Relaxed structures: BeTl2GeTe4

Films of BeTl2GeTe4 with (001) faces were cut to different thicknesses. Each has the bulk's composition, and bare surfaces. Indices refer to the conventional cell of the ordered crystal (I-42m). The in-plane lattice was held at the bulk's, and all atoms relaxed.

The (001) surface of BeTl2GeTe4 (I-42m), 6.5 Å film, relaxed in HSE06:
16
Lattice="8.544 0 0 0 8.544 0 0 0 19.3516" pbc="T T F"
Te 3.294 3.294 6.423
Te 5.25 5.25 6.423
Tl 4.272 0 7.722
Tl 0 4.272 7.722
Ge 0 0 7.867
Be 4.272 4.272 8.388
Te 1.401 1.401 9.558
Te 7.143 7.143 9.558
Te 5.673 2.871 9.794
Te 2.871 5.673 9.794
Be 0 0 10.964
Ge 4.272 4.272 11.484
Tl 4.272 0 11.629
Tl 0 4.272 11.629
Te 7.566 0.978 12.929
Te 0.978 7.566 12.929

The (001) surface of BeTl2GeTe4 (I-42m), 6.5 Å film, relaxed in PBEsol:
16
Lattice="8.3267 0 0 0 8.3267 0 0 0 19.3516" pbc="T T F"
Te 3.179 3.179 6.475
Te 5.148 5.148 6.475
Tl 4.163 0 7.834
Tl 0 4.163 7.834
Ge 0 0 8.031
Be 4.163 4.163 8.415
Te 1.457 1.457 9.658
Te 5.621 2.706 9.694
Te 2.706 5.621 9.694
Te 6.869 6.869 9.658
Be 0 0 10.937
Ge 4.163 4.163 11.321
Tl 4.163 0 11.518
Tl 0 4.163 11.518
Te 7.343 0.984 12.877
Te 0.984 7.343 12.877

The (001) surface of BeTl2GeTe4 (I-42m), 6.5 Å film, relaxed in r2SCAN:
16
Lattice="8.5621 0 0 0 8.5621 0 0 0 19.3516" pbc="T T F"
Te 3.296 3.296 6.419
Te 5.266 5.266 6.419
Tl 4.281 0 7.765
Tl 0 4.281 7.765
Ge 0 0 7.874
Be 4.281 4.281 8.384
Te 1.409 1.409 9.565
Te 7.153 7.153 9.565
Te 5.69 2.872 9.787
Te 2.872 5.69 9.787
Be 0 0 10.967
Ge 4.281 4.281 11.478
Tl 4.281 0 11.587
Tl 0 4.281 11.587
Te 7.577 0.985 12.932
Te 0.985 7.577 12.932

The (001) surface of BeTl2GeTe4 (I-42m), 9.8 Å film, relaxed in HSE06:
24
Lattice="8.544 0 0 0 8.544 0 0 0 22.6227" pbc="T T F"
Te 3.291 3.291 6.2
Te 5.253 5.253 6.2
Tl 4.272 0 7.659
Tl 0 4.272 7.659
Ge 0 0 7.997
Be 4.272 4.272 8.167
Te 5.664 2.88 9.615
Te 2.88 5.664 9.615
Te 1.361 1.361 9.735
Te 7.183 7.183 9.735
Be 0 0 11.311
Tl 4.272 0 11.311
Tl 0 4.272 11.311
Ge 4.272 4.272 11.311
Te 7.183 1.361 12.888
Te 1.361 7.183 12.888
Te 2.88 2.88 13.008
Te 5.664 5.664 13.008
Be 4.272 4.272 14.456
Ge 0 0 14.626
Tl 4.272 0 14.964
Tl 0 4.272 14.964
Te 5.253 3.291 16.423
Te 3.291 5.253 16.423

The (001) surface of BeTl2GeTe4 (I-42m), 9.8 Å film, relaxed in PBEsol:
24
Lattice="8.3267 0 0 0 8.3267 0 0 0 22.6227" pbc="T T F"
Te 3.181 3.181 6.327
Te 5.146 5.146 6.327
Tl 4.163 0 7.826
Tl 0 4.163 7.826
Ge 0 0 8.026
Be 4.163 4.163 8.282
Te 5.598 2.729 9.619
Te 2.729 5.598 9.619
Te 1.38 1.38 9.768
Te 6.947 6.947 9.768
Be 0 0 11.311
Tl 4.163 0 11.311
Tl 0 4.163 11.311
Ge 4.163 4.163 11.311
Te 6.947 1.38 12.855
Te 1.38 6.947 12.855
Te 2.729 2.729 13.004
Te 5.598 5.598 13.004
Be 4.163 4.163 14.341
Ge 0 0 14.596
Tl 4.163 0 14.797
Tl 0 4.163 14.797
Te 5.146 3.181 16.295
Te 3.181 5.146 16.295

The (001) surface of BeTl2GeTe4 (I-42m), 9.8 Å film, relaxed in r2SCAN:
24
Lattice="8.5621 0 0 0 8.5621 0 0 0 22.6227" pbc="T T F"
Te 3.293 3.293 6.206
Te 5.269 5.269 6.206
Tl 4.281 0 7.702
Tl 0 4.281 7.702
Ge 0 0 7.977
Be 4.281 4.281 8.171
Te 5.683 2.879 9.616
Te 2.879 5.683 9.616
Te 1.366 1.366 9.72
Te 7.196 7.196 9.72
Be 0 0 11.311
Tl 4.281 0 11.311
Tl 0 4.281 11.311
Ge 4.281 4.281 11.311
Te 7.196 1.366 12.903
Te 1.366 7.196 12.903
Te 2.879 2.879 13.006
Te 5.683 5.683 13.006
Be 4.281 4.281 14.452
Ge 0 0 14.645
Tl 4.281 0 14.92
Tl 0 4.281 14.92
Te 5.269 3.293 16.416
Te 3.293 5.269 16.416

The (001) surface of BeTl2GeTe4 (I-42m), 13.1 Å film, relaxed in HSE06:
32
Lattice="8.544 0 0 0 8.544 0 0 0 25.8938" pbc="T T F"
Te 3.291 3.291 6.225
Te 5.253 5.253 6.225
Tl 4.272 0 7.627
Tl 0 4.272 7.627
Ge 0 0 7.919
Be 4.272 4.272 8.191
Te 1.367 1.367 9.647
Te 7.177 7.177 9.647
Te 5.656 2.888 9.658
Te 2.888 5.656 9.658
Be 0 0 11.213
Tl 4.272 0 11.238
Tl 0 4.272 11.238
Ge 4.272 4.272 11.384
Te 7.178 1.366 12.785
Te 1.366 7.178 12.785
Te 2.906 2.906 13.108
Te 5.638 5.638 13.108
Ge 0 0 14.51
Tl 4.272 0 14.656
Tl 0 4.272 14.656
Be 4.272 4.272 14.681
Te 1.384 1.384 16.236
Te 5.639 2.905 16.247
Te 2.905 5.639 16.247
Te 7.16 7.16 16.236
Be 0 0 17.703
Ge 4.272 4.272 17.975
Tl 4.272 0 18.267
Tl 0 4.272 18.267
Te 7.563 0.981 19.669
Te 0.981 7.563 19.669

The (001) surface of BeTl2GeTe4 (I-42m), 13.1 Å film, relaxed in PBEsol:
32
Lattice="8.3267 0 0 0 8.3267 0 0 0 25.8938" pbc="T T F"
Te 3.176 3.176 6.357
Te 5.15 5.15 6.357
Tl 4.163 0 7.801
Tl 0 4.163 7.801
Ge 0 0 8.03
Be 4.163 4.163 8.297
Te 1.397 1.397 9.735
Te 5.579 2.748 9.689
Te 2.748 5.579 9.689
Te 6.929 6.929 9.735
Be 0 0 11.23
Tl 4.163 0 11.279
Tl 0 4.163 11.279
Ge 4.163 4.163 11.404
Te 6.943 1.384 12.767
Te 1.384 6.943 12.767
Te 2.779 2.779 13.127
Te 5.547 5.547 13.127
Ge 0 0 14.49
Tl 4.163 0 14.615
Tl 0 4.163 14.615
Be 4.163 4.163 14.663
Te 1.416 1.416 16.205
Te 5.561 2.766 16.159
Te 2.766 5.561 16.159
Te 6.911 6.911 16.205
Be 0 0 17.596
Ge 4.163 4.163 17.863
Tl 4.163 0 18.093
Tl 0 4.163 18.093
Te 7.34 0.987 19.537
Te 0.987 7.34 19.537

The (001) surface of BeTl2GeTe4 (I-42m), 13.1 Å film, relaxed in r2SCAN:
32
Lattice="8.5621 0 0 0 8.5621 0 0 0 25.8938" pbc="T T F"
Te 3.293 3.293 6.223
Te 5.27 5.27 6.223
Tl 4.281 0 7.666
Tl 0 4.281 7.666
Ge 0 0 7.907
Be 4.281 4.281 8.184
Te 1.374 1.374 9.634
Te 7.188 7.188 9.634
Te 5.675 2.887 9.652
Te 2.887 5.675 9.652
Be 0 0 11.206
Tl 4.281 0 11.242
Tl 0 4.281 11.242
Ge 4.281 4.281 11.38
Te 7.188 1.374 12.787
Te 1.374 7.188 12.787
Te 2.907 2.907 13.107
Te 5.655 5.655 13.107
Ge 0 0 14.514
Tl 4.281 0 14.652
Tl 0 4.281 14.652
Be 4.281 4.281 14.688
Te 1.394 1.394 16.241
Te 7.168 7.168 16.241
Te 5.655 2.907 16.259
Te 2.907 5.655 16.259
Be 0 0 17.709
Ge 4.281 4.281 17.987
Tl 4.281 0 18.228
Tl 0 4.281 18.228
Te 7.574 0.988 19.671
Te 0.988 7.574 19.671

The (001) surface of BeTl2GeTe4 (I-42m), 16.4 Å film, relaxed in HSE06:
40
Lattice="8.544 0 0 0 8.544 0 0 0 29.1649" pbc="T T F"
Te 3.291 3.291 6.176
Te 5.253 5.253 6.176
Tl 4.272 0 7.59
Tl 0 4.272 7.59
Ge 0 0 7.917
Be 4.272 4.272 8.143
Te 5.662 2.882 9.602
Te 2.882 5.662 9.602
Te 1.36 1.36 9.656
Te 7.184 7.184 9.656
Be 0 0 11.238
Tl 4.272 0 11.192
Tl 0 4.272 11.192
Ge 4.272 4.272 11.316
Te 7.185 1.359 12.83
Te 1.359 7.185 12.83
Te 2.899 2.899 13.024
Te 5.645 5.645 13.024
Ge 0 0 14.582
Tl 4.272 0 14.582
Tl 0 4.272 14.582
Be 4.272 4.272 14.582
Te 5.645 2.899 16.141
Te 2.899 5.645 16.141
Te 1.359 1.359 16.335
Te 7.185 7.185 16.335
Ge 4.272 4.272 17.849
Be 0 0 17.927
Tl 4.272 0 17.973
Tl 0 4.272 17.973
Te 7.184 1.36 19.509
Te 1.36 7.184 19.509
Te 2.882 2.882 19.563
Te 5.662 5.662 19.563
Be 4.272 4.272 21.022
Ge 0 0 21.248
Tl 4.272 0 21.575
Tl 0 4.272 21.575
Te 5.253 3.291 22.989
Te 3.291 5.253 22.989

The (001) surface of BeTl2GeTe4 (I-42m), 16.4 Å film, relaxed in PBEsol:
40
Lattice="8.3267 0 0 0 8.3267 0 0 0 29.1649" pbc="T T F"
Te 3.176 3.176 6.348
Te 5.15 5.15 6.348
Tl 4.163 0 7.797
Tl 0 4.163 7.797
Ge 0 0 8.036
Be 4.163 4.163 8.29
Te 5.583 2.744 9.676
Te 2.744 5.583 9.676
Te 1.387 1.387 9.757
Te 6.94 6.94 9.757
Be 0 0 11.27
Tl 4.163 0 11.267
Tl 0 4.163 11.267
Ge 4.163 4.163 11.375
Te 6.95 1.376 12.833
Te 1.376 6.95 12.833
Te 2.77 2.77 13.076
Te 5.557 5.557 13.076
Ge 0 0 14.582
Tl 4.163 0 14.582
Tl 0 4.163 14.582
Be 4.163 4.163 14.582
Te 5.557 2.77 16.089
Te 2.77 5.557 16.089
Te 1.376 1.376 16.332
Te 6.95 6.95 16.332
Ge 4.163 4.163 17.79
Be 0 0 17.894
Tl 4.163 0 17.898
Tl 0 4.163 17.898
Te 6.94 1.387 19.408
Te 1.387 6.94 19.408
Te 2.744 2.744 19.489
Te 5.583 5.583 19.489
Be 4.163 4.163 20.875
Ge 0 0 21.129
Tl 4.163 0 21.368
Tl 0 4.163 21.368
Te 5.15 3.176 22.817
Te 3.176 5.15 22.817

The (001) surface of BeTl2GeTe4 (I-42m), 16.4 Å film, relaxed in r2SCAN:
40
Lattice="8.5621 0 0 0 8.5621 0 0 0 29.1649" pbc="T T F"
Te 3.293 3.293 6.178
Te 5.27 5.27 6.178
Tl 4.281 0 7.629
Tl 0 4.281 7.629
Ge 0 0 7.897
Be 4.281 4.281 8.141
Te 1.367 1.367 9.635
Te 5.681 2.881 9.601
Te 2.881 5.681 9.601
Te 7.195 7.195 9.635
Be 0 0 11.223
Tl 4.281 0 11.196
Tl 0 4.281 11.196
Ge 4.281 4.281 11.314
Te 7.196 1.366 12.826
Te 1.366 7.196 12.826
Te 2.899 2.899 13.022
Te 5.663 5.663 13.022
Ge 0 0 14.582
Tl 4.281 0 14.582
Tl 0 4.281 14.582
Be 4.281 4.281 14.582
Te 5.663 2.899 16.143
Te 2.899 5.663 16.143
Te 1.366 1.366 16.339
Te 7.196 7.196 16.339
Be 0 0 17.942
Ge 4.281 4.281 17.851
Tl 4.281 0 17.969
Tl 0 4.281 17.969
Te 7.195 1.367 19.53
Te 1.367 7.195 19.53
Te 2.881 2.881 19.564
Te 5.681 5.681 19.564
Be 4.281 4.281 21.024
Ge 0 0 21.268
Tl 4.281 0 21.535
Tl 0 4.281 21.535
Te 5.27 3.293 22.987
Te 3.293 5.27 22.987
